Relaxed point defects in SrHfO3 (Pnma)

Each is one defect in a periodic cell, named by the atoms that it adds and removes. Nearby atoms may have rearranged, and its site needn't be the most stable one. Unless it was free, the lattice is the bulk crystal's, which may come from another functional.

One Sr vacancy (Hf40O120Sr39, charge -2), relaxed in r2SCAN:
199
Lattice="5.7977 8.1643 -11.5367 5.7977 -8.1643 -11.5367 -11.5954 8.1643 -5.7684" pbc="T T T"
O 2.997 6.115 -26.325
Sr -0.14 6.148 -25.934
O 1.273 4.356 -24.693
O 1.35 7.789 -24.627
O 4.179 4.353 -24.345
O -1.625 7.872 -24.338
O 5.717 2.041 -23.458
Hf -0.004 4.091 -23.073
Hf 5.8 4.08 -23.07
Sr 2.76 6.133 -23.118
Hf 0.013 8.186 -23.118
Sr 8.856 2.041 -23.013
Sr -2.73 10.205 -23.048
O 0.064 6.115 -22.694
O 7.386 0.29 -21.78
O 1.615 3.796 -21.798
O 7.385 3.792 -21.779
O 1.632 8.415 -21.799
O 10.207 0.138 -21.569
O -1.288 3.795 -21.465
O 4.506 3.795 -21.469
O -1.273 8.391 -21.455
O -2.842 6.118 -20.566
O 2.986 6.118 -20.564
Sr 0.137 10.205 -20.285
Hf 8.722 0.029 -20.184
Sr 0.125 2.041 -20.217
Sr 5.932 2.041 -20.217
Hf -2.912 4.081 -20.182
Hf 2.897 4.083 -20.189
Sr -0.141 6.134 -20.176
Hf -2.89 8.158 -20.195
Hf -2.89 12.253 -20.195
O -2.971 2.041 -19.801
O 2.82 2.041 -19.805
O 8.523 2.041 -19.803
O -2.948 10.205 -19.824
O 1.278 -0.285 -18.921
O 7.076 -0.295 -18.905
O -4.529 4.354 -18.935
O 1.28 4.368 -18.92
O 7.078 4.378 -18.904
O -4.521 7.901 -18.925
O 1.286 7.88 -18.918
O -4.52 12.51 -18.924
O 4.179 -0.278 -18.575
O -1.612 4.365 -18.587
O 4.18 4.361 -18.576
O -1.623 7.878 -18.573
O -0.08 2.041 -17.675
O 5.711 2.041 -17.675
O -0.075 10.205 -17.709
Sr 2.761 -2.042 -17.339
Sr 8.569 -2.038 -17.342
Hf -5.785 0.028 -17.262
Hf -0.004 -0.005 -17.3
Hf 5.806 -0.002 -17.305
Sr -2.776 2.041 -17.255
Sr 3.04 2.041 -17.268
Hf -5.785 4.054 -17.262
Hf -0.004 4.087 -17.3
Hf 5.806 4.084 -17.306
Sr -3.044 6.1 -17.32
Sr 2.761 6.124 -17.339
Hf 0.002 8.168 -17.311
Sr -2.761 10.205 -17.279
O 5.871 -2.045 -16.916
O -5.719 6.133 -16.948
O 0.089 6.13 -16.932
O 5.872 6.127 -16.916
O -5.718 14.278 -16.948
O -4.092 0.158 -16.114
O -4.091 3.926 -16.114
O 7.415 -4.375 -16.039
O 1.63 0.278 -16.042
O 7.424 0.292 -16.036
O 1.629 3.805 -16.041
O 7.423 3.79 -16.035
O -4.175 8.451 -16.037
O 1.618 8.457 -16.035
O -4.176 11.96 -16.036
O -1.262 0.243 -15.691
O 4.523 0.282 -15.688
O -1.263 3.839 -15.692
O 4.522 3.8 -15.69
O -1.277 8.459 -15.7
O -1.278 11.952 -15.701
O 2.975 -2.042 -14.808
O -2.8 6.132 -14.788
O 2.975 6.125 -14.808
Sr 5.945 2.041 -14.455
Hf 2.903 -4.083 -14.416
Sr 5.661 -2.054 -14.367
Sr -0.159 -2.022 -14.39
Hf -2.945 0.031 -14.423
Hf 2.896 -0.002 -14.42
Sr 0.075 2.041 -14.444
Hf -2.944 4.052 -14.423
Hf 2.896 4.084 -14.42
Sr -5.937 6.099 -14.397
Sr -0.158 6.104 -14.39
Sr 5.661 6.136 -14.367
Hf -2.897 8.157 -14.423
Hf 2.903 8.165 -14.416
Sr -5.658 10.206 -14.449
Sr 0.136 10.206 -14.449
Hf -2.897 12.254 -14.423
O -2.791 2.042 -14.065
O 2.823 2.041 -14.046
O -2.975 10.205 -14.045
O 1.285 -0.283 -13.15
O -4.526 7.89 -13.158
O 1.286 -3.798 -13.143
O 1.286 4.366 -13.149
O -4.446 4.458 -13.089
O 1.284 7.88 -13.144
O 4.214 -3.801 -12.853
O 4.213 7.884 -12.852
O -1.599 -0.291 -12.821
O 4.173 -0.283 -12.806
O -7.42 4.375 -12.803
O -1.597 4.375 -12.822
O 4.174 4.366 -12.807
O -7.423 7.893 -12.808
O -1.62 7.894 -12.807
O -7.422 12.518 -12.809
O 5.733 -6.123 -11.924
O -0.068 2.041 -11.903
O 5.711 2.041 -11.917
O -5.87 10.205 -11.914
O -5.859 2.041 -11.713
Hf -5.784 4.061 -11.581
Sr -3.037 6.114 -11.581
Sr 2.806 -2.085 -11.536
Hf 0 -0.007 -11.546
Hf 5.8 -0.002 -11.54
Sr -2.777 2.041 -11.522
Sr 3.03 2.041 -11.508
Hf 0 4.089 -11.546
Hf 5.8 4.085 -11.54
Sr 2.805 6.167 -11.536
Hf -5.801 8.156 -11.536
Hf 0.003 8.167 -11.533
Sr -8.552 10.205 -11.508
Sr -2.763 10.205 -11.513
O 0.082 -2.045 -11.157
O -5.734 6.131 -11.157
O 0.082 6.127 -11.156
O 1.623 0.283 -10.267
O -4.167 3.831 -10.261
O 1.622 3.798 -10.266
O -4.181 8.451 -10.263
O 4.409 -4.222 -10.033
O -1.272 0.277 -9.925
O 4.519 0.274 -9.924
O -1.273 3.806 -9.927
O 4.518 3.809 -9.925
O -7.072 3.855 -9.92
O -7.084 8.452 -9.927
O -1.291 8.452 -9.931
O 2.935 -2.036 -8.992
O -8.64 6.129 -9.029
O -2.811 6.128 -9.027
O 2.934 6.118 -8.991
Hf -2.895 -0.005 -8.66
Hf 2.894 -0.003 -8.653
Sr 0.138 2.041 -8.693
Hf -2.895 4.087 -8.66
Hf 2.894 4.085 -8.653
Hf -2.901 8.164 -8.652
Hf 2.925 -4.111 -8.647
Sr -0.112 -2.049 -8.625
Sr -5.938 6.113 -8.64
Sr -0.112 6.131 -8.625
Hf -8.709 8.166 -8.645
O -2.968 2.041 -8.285
O 2.82 2.041 -8.274
O 1.27 -0.267 -7.381
O 1.272 4.349 -7.379
O -4.511 4.366 -7.38
O -10.328 7.893 -7.399
O -1.619 -0.288 -7.042
O -7.419 4.369 -7.038
O -1.618 4.37 -7.043
O -7.411 7.881 -7.049
O -0.085 2.041 -6.155
Sr 2.772 -2.045 -5.805
Hf -0.004 0.003 -5.769
Hf -5.795 4.079 -5.774
Hf -0.004 4.08 -5.769
Sr -8.842 6.147 -5.784
Sr -2.765 2.041 -5.745
O -5.709 6.117 -5.395
O 1.619 0.292 -4.503
O -4.18 3.789 -4.497
O -1.292 0.297 -4.172
O -1.293 3.785 -4.173
Sr 0.125 2.041 -2.901
O -2.982 2.041 -2.493
